Relaxed point defects in LaRh2P (Cmcm)

Each is one defect in a periodic cell, named by the atoms that it adds and removes. Nearby atoms may have rearranged, and its site needn't be the most stable one. Unless it was free, the lattice is the bulk crystal's, which may come from another functional.

One interstitial He atom (HeLa12P12Rh24), relaxed in r2SCAN with the lattice free:
49
Lattice="4.0382 -0.0003 7.9587 -6.0573 -9.1564 -11.9378 8.073 0.0003 -7.9571" pbc="T T T"
La 2.007 -7.328 -14.934
Rh -0.004 -8.221 -12.934
Rh 4.007 -8.227 -12.938
P 4.03 -5.911 -12.94
La 2.017 -7.342 -10.952
La 6.06 -7.336 -10.956
Rh 4.033 -4.587 -10.952
La -2.026 -7.335 -10.948
P 6.04 -3.249 -10.947
Rh -4.068 -8.216 -8.974
Rh 0.026 -8.227 -8.965
Rh 4.038 -8.222 -8.969
P 0.005 -5.911 -8.964
P 4.037 -5.909 -8.963
Rh 2.019 -4.593 -8.962
Rh 6.052 -4.584 -8.966
La 2.027 -7.328 -6.969
La -2.02 -7.151 -6.974
Rh 0.006 -4.563 -6.973
Rh 4.036 -4.58 -6.973
Rh 8.066 -4.563 -6.972
P 2.023 -3.253 -6.967
P 6.049 -3.252 -6.977
Rh 6.059 -0.93 -6.986
Rh 0.03 -8.216 -4.973
P 0.006 -5.897 -4.975
P 4.035 -5.908 -4.982
Rh -2.019 -4.576 -4.979
Rh 2.02 -4.584 -4.979
Rh 6.053 -4.594 -4.983
La 4.058 -1.839 -4.979
La 8.055 -1.835 -4.975
Rh 0 -4.552 -2.994
Rh 4.04 -4.587 -2.993
P 6.055 -3.267 -2.993
P 2.032 -3.249 -2.998
Rh 2.214 -0.957 -2.997
Rh 9.896 -0.957 -2.991
Rh 6.055 -0.946 -2.993
P -0.007 -5.896 -1.013
Rh 2.018 -4.576 -1.009
La 0.004 -1.859 -0.971
La 4.056 -1.835 -1.01
La 8.052 -1.839 -1.007
P 2.019 -3.258 0.986
Rh 2.019 -0.941 0.985
Rh 6.051 -0.931 0.999
La 4.033 -1.857 2.943
He 4.038 -0.271 4.977
